Relaxed crystal structures

In3AlO6 (R3), relaxed in r2SCAN:
{"group": "R3", "cell": {"a": 5.326, "c": 14.07}, "sites": [["In", "3a", 0, 0, 0.143], ["Al", "3a", 0, 0, 0.3563], ["In", "3a", 0, 0, 0.649], ["In", "3a", 0, 0, 0.8644], ["O", "9b", 0.2872, 0.0126, 0.2642], ["O", "9b", 0.0395, 0.7082, 0.4228]]}
